Relaxed surfaces of Cd2GaZnSi2SAs5 (P1)

Miller indices refer to the conventional cell with roughly a = 6.9 Å, b = 7.0 Å, c = 6.5 Å, alpha = 89.9°, beta = 90.0°, gamma = 120.1°. A slab's termination, or an adsorbate's site, needn't be the most stable one. Unless it was free, the lattice is the bulk crystal's, which may come from another functional.

A (100) slab (10 As, 4 Cd, 2 Ga, 2 S, 4 Si and 2 Zn atoms), relaxed in r2SCAN with the first 8 atoms held:
24
Lattice="6.5899 0 0 -0.0045 7.0109 0 0 0 24.3476" pbc="T T F"
As 5.688 2.32 11.046
As 2.37 4.621 11.012
Zn 3.259 2.346 11.142
Ga 6.52 4.607 11.149
Cd 6.585 1.143 13.198
As 5.841 5.65 13.246
Cd 3.223 5.771 13.216
S 2.618 1.377 13.317
As 6.015 1.927 6.952
S 2.648 4.924 7.295
Cd 0.164 4.302 7.645
Cd 3.595 2.509 7.656
Si 6.444 1.162 9.119
Si 3.127 5.839 9.177
As 2.241 1.005 9.347
As 5.542 5.963 9.295
Si 3.119 2.315 15.232
As 5.534 2.43 15.311
As 2.252 4.492 15.312
Si 6.461 4.619 15.26
Ga 0.145 0.769 16.618
Zn 3.461 6.092 16.655
As 2.435 1.204 17.154
As 5.755 5.677 17.228

A (1-10) slab (10 As, 4 Cd, 2 Ga, 2 S, 4 Si and 2 Zn atoms), relaxed in r2SCAN with the first 8 atoms held:
24
Lattice="6.5899 0 0 -0.0062 6.9695 0 0 0 24.4994" pbc="T T F"
As 5.839 1.061 11.176
As 2.25 5.648 11.247
Cd 3.222 1.149 11.265
Si 6.455 5.79 11.256
As 5.682 4.823 13.234
Cd 6.579 2.372 13.31
Zn 3.253 4.754 13.305
S 2.612 2.388 13.572
As 5.791 1.533 6.865
S 2.646 5.802 7.545
Zn 3.657 1.005 7.735
Cd 0.083 6.252 7.673
Ga 6.474 2.273 9.065
As 2.345 2.473 9.167
Si 3.133 4.662 9.293
As 5.552 4.581 9.423
As 2.365 6.041 15.175
Ga 6.529 5.843 15.289
Si 3.089 1.271 15.36
As 5.505 1.147 15.529
Si 0.066 2.726 16.739
Cd 3.44 4.48 16.934
As 2.222 2.184 17.344
As 5.964 4.752 17.475

A (1-20) slab (15 As, 6 Cd, 3 Ga, 3 S, 6 Si and 3 Zn atoms), relaxed in r2SCAN with the first 12 atoms held:
36
Lattice="6.5899 0 0 -0.0079 12.0168 0 0 0 22.7885" pbc="T T F"
As 2.25 3.893 10.695
Cd 6.579 0.024 10.831
Si 6.455 4.012 10.774
Ga 6.512 8.081 10.78
As 2.362 8.219 10.793
S 2.604 11.923 11.065
As 5.833 5.988 11.832
Zn 3.253 2.085 12.025
As 5.682 2.181 11.998
Cd 3.215 6.019 11.953
Si 3.13 10.035 12.026
As 5.538 9.942 12.093
As 2.38 9.879 6.899
As 2.519 2.259 7.063
S 2.755 5.905 7.512
Ga 0.313 1.966 7.843
Si 0.353 10.042 7.78
Cd 0.287 6.087 7.86
As 5.755 11.941 8.25
Cd 3.07 11.999 8.355
Si 3.115 4.011 8.5
Zn 3.153 8.179 8.485
As 5.649 8.259 8.452
As 5.57 3.909 8.56
As 2.257 9.918 14.201
As 2.306 2.258 14.308
Ga 6.397 2.091 14.358
Cd 6.424 6.151 14.433
Si 6.41 10.033 14.354
S 2.572 5.937 14.576
Si 3.563 4.066 14.894
Cd 3.557 0.067 15.032
Zn 3.669 8.051 14.952
As 6.055 12.009 15.579
As 5.61 3.974 15.759
As 5.854 8.295 15.804

A (010) slab (10 As, 4 Cd, 2 Ga, 2 S, 4 Si and 2 Zn atoms), relaxed in r2SCAN with the first 8 atoms held:
24
Lattice="6.5899 0 0 0.0017 6.9429 0 0 0 24.8207" pbc="T T F"
As 5.692 0.984 11.304
Zn 3.264 1.08 11.329
Si 6.468 5.729 11.435
As 2.262 5.791 11.563
S 2.623 2.477 13.257
Cd 6.589 2.257 13.4
Si 3.149 4.591 13.381
As 5.556 4.706 13.37
As 5.572 1.44 7.075
S 2.697 5.975 7.147
Cd 0.186 6.178 7.737
Si 3.518 0.83 7.821
As 2.334 2.138 9.245
Ga 6.444 2.132 9.295
Cd 3.275 4.59 9.446
As 5.886 4.518 9.498
As 2.411 5.518 15.359
Ga 6.556 5.63 15.513
As 5.832 1.03 15.591
Cd 3.2 1.07 15.688
Si 0.283 2.531 16.994
Zn 3.438 4.007 16.98
As 5.755 4.463 17.508
As 2.292 2.114 17.905
